Relaxed structures from a DFT study of these cases:
- the step along [010] on the (100) surface of Mo (Im-3m); unreconstructed, one layer high, from the vicinal (901) surface with terraces 14.1 Å wide
- the (901) surface of Mo (Im-3m); unreconstructed, vicinal to (100)

They can include metastable forms, forms that only their symmetry keeps from distorting, and reference structures, such as a clean host or a free molecule. Many lattices were held, and may come from another functional.

A slab (52 Mo atoms), relaxed in PBEsol:
52
Lattice="3.128 0 0 1.564 14.1626 0 0 0 29.6" pbc="T T F"
Mo 3.128 5.641 6.205
Mo 3.128 8.785 6.514
Mo 3.128 11.873 6.838
Mo 1.564 0.881 7.191
Mo 1.564 4.028 7.352
Mo 1.564 7.106 7.694
Mo 1.564 10.197 8.035
Mo 1.564 13.304 8.355
Mo 3.128 2.238 8.706
Mo 3.128 5.343 9.119
Mo 3.128 8.467 9.493
Mo 3.128 11.575 9.808
Mo 1.564 0.525 10.143
Mo 1.564 3.617 10.459
Mo 1.564 6.746 10.816
Mo 1.564 9.856 11.163
Mo 1.564 12.957 11.496
Mo 3.128 1.9 11.856
Mo 3.128 5.004 12.21
Mo 3.128 8.114 12.578
Mo 3.128 11.228 12.917
Mo 1.564 0.177 13.246
Mo 1.564 3.283 13.574
Mo 1.564 6.394 13.92
Mo 1.564 9.506 14.277
Mo 1.564 12.61 14.62
Mo 3.128 1.552 14.98
Mo 3.128 4.657 15.323
Mo 3.128 7.768 15.68
Mo 3.128 10.879 16.026
Mo 3.128 13.986 16.354
Mo 1.564 2.935 16.683
Mo 1.564 6.048 17.022
Mo 1.564 9.159 17.39
Mo 1.564 12.263 17.744
Mo 3.128 1.205 18.104
Mo 3.128 4.307 18.437
Mo 3.128 7.417 18.784
Mo 3.128 10.545 19.141
Mo 3.128 13.637 19.457
Mo 1.564 2.588 19.792
Mo 1.564 5.695 20.107
Mo 1.564 8.82 20.481
Mo 1.564 11.925 20.894
Mo 3.128 0.859 21.245
Mo 3.128 3.965 21.565
Mo 3.128 7.057 21.906
Mo 3.128 10.135 22.248
Mo 3.128 13.282 22.409
Mo 1.564 2.289 22.762
Mo 1.564 5.377 23.086
Mo 1.564 8.522 23.395

A slab (37 Mo atoms), relaxed in PBEsol:
37
Lattice="3.128 0 0 1.564 14.1626 0 0 0 24.4" pbc="T T F"
Mo 3.128 0.656 6.203
Mo 3.128 3.773 6.517
Mo 3.128 6.877 6.835
Mo 3.128 10.038 7.18
Mo 3.128 13.195 7.346
Mo 1.564 2.101 7.704
Mo 1.564 5.188 8.029
Mo 1.564 8.292 8.339
Mo 1.564 11.394 8.674
Mo 3.128 0.339 9.116
Mo 3.128 3.459 9.499
Mo 3.128 6.563 9.814
Mo 3.128 9.675 10.145
Mo 3.128 12.771 10.461
Mo 1.564 1.728 10.834
Mo 1.564 4.84 11.158
Mo 1.564 7.946 11.471
Mo 1.564 11.056 11.81
Mo 0 0 12.2
Mo 3.128 3.106 12.59
Mo 3.128 6.217 12.929
Mo 3.128 9.323 13.242
Mo 3.128 12.435 13.566
Mo 1.564 1.391 13.939
Mo 1.564 4.487 14.255
Mo 1.564 7.6 14.586
Mo 1.564 10.704 14.901
Mo 1.564 13.823 15.284
Mo 3.128 2.769 15.726
Mo 3.128 5.87 16.061
Mo 3.128 8.975 16.371
Mo 3.128 12.061 16.696
Mo 1.564 0.967 17.054
Mo 1.564 4.125 17.22
Mo 1.564 7.285 17.565
Mo 1.564 10.39 17.883
Mo 1.564 13.506 18.197
